Relaxed point defects in SrRhO3 (Pnma)

Each is one defect in a periodic cell, named by the atoms that it adds and removes. Nearby atoms may have rearranged, and its site needn't be the most stable one. Unless it was free, the lattice is the bulk crystal's, which may come from another functional.

One O vacancy (O47Rh16Sr16, net moment 16 μB), relaxed in r2SCAN:
79
Lattice="0 0 11.1066 -5.5646 7.8519 5.5533 0 -15.7037 -22.2131" pbc="T T T"
Sr -3.01 -9.826 -16.738
Rh -0.032 -11.797 -16.565
O -1.151 -12.105 -14.973
O -2.651 -9.799 -14.328
Rh -2.783 -11.745 -13.903
Sr -0.161 -9.802 -13.863
Rh -2.781 -7.857 -13.878
O -4.383 -8.18 -12.72
O -1.609 -11.479 -12.267
O -1.614 -8.133 -12.266
O -0.055 -13.743 -11.463
O -5.536 -5.861 -11.51
Sr -2.969 -9.816 -11.12
Rh -5.545 -7.847 -11.116
O -3.947 -7.579 -9.927
O -1.131 -12.033 -9.461
O -1.146 -7.581 -9.475
O -2.677 -9.815 -8.711
Rh -2.77 -11.772 -8.323
Sr -0.176 -9.796 -8.287
Rh -2.767 -7.859 -8.318
Sr -5.365 -5.943 -8.317
Rh -2.785 -3.94 -8.325
O -2.858 -5.894 -7.938
O -4.389 -8.162 -7.163
O -4.403 -3.66 -7.162
O -1.528 -11.477 -6.75
O -1.605 -8.147 -6.708
O -1.614 -3.647 -6.711
O -0.082 -5.892 -5.954
Rh -5.551 -7.862 -5.56
Sr -2.956 -1.963 -5.552
Rh -5.561 -0.001 -5.551
Sr -2.585 -5.87 -5.511
Rh -5.562 -3.919 -5.549
O -5.473 -1.962 -5.15
O -3.953 -7.57 -4.381
O -3.983 -4.192 -4.336
O -1.102 -4.185 -4.011
O -1.165 -7.538 -3.938
O -2.863 -1.989 -3.039
Sr -5.426 -5.979 -2.855
Rh -2.801 -3.941 -2.749
Sr -0.224 -1.965 -2.747
O -2.906 -5.856 -2.378
O -4.383 -0.262 -1.587
O -1.582 -0.273 -1.196
O -1.696 -3.68 -1.134
O -0.074 -5.889 -0.391
Rh -0.014 -3.93 0.002
Rh -5.561 0.009 0.016
Sr -2.569 -5.918 0.063
Sr -2.881 -1.877 0.053
O -5.394 -1.975 0.324
O -3.925 -4.166 1.131
O -3.952 0.312 1.184
O -1.152 -4.202 1.638
O -1.198 0.231 1.589
O -2.748 -1.965 2.445
Sr -5.336 1.983 2.74
Sr -0.219 -1.982 2.824
Rh -2.79 0.007 2.798
O -2.799 1.966 3.183
O -4.416 4.209 3.924
O -4.395 -0.269 3.951
O -1.601 -0.274 4.395
Sr -2.565 1.944 5.6
O -5.539 5.884 5.942
O -3.944 0.28 6.71
O -3.925 3.665 6.679
O -1.176 0.272 7.152
Rh -2.789 0.005 8.327
Sr -5.343 1.963 8.294
O -2.84 1.961 8.704
O -4.36 4.196 9.484
Sr -2.576 1.969 11.119
Rh -5.535 3.923 11.09
O -5.502 5.89 11.496
O -3.914 3.639 12.271
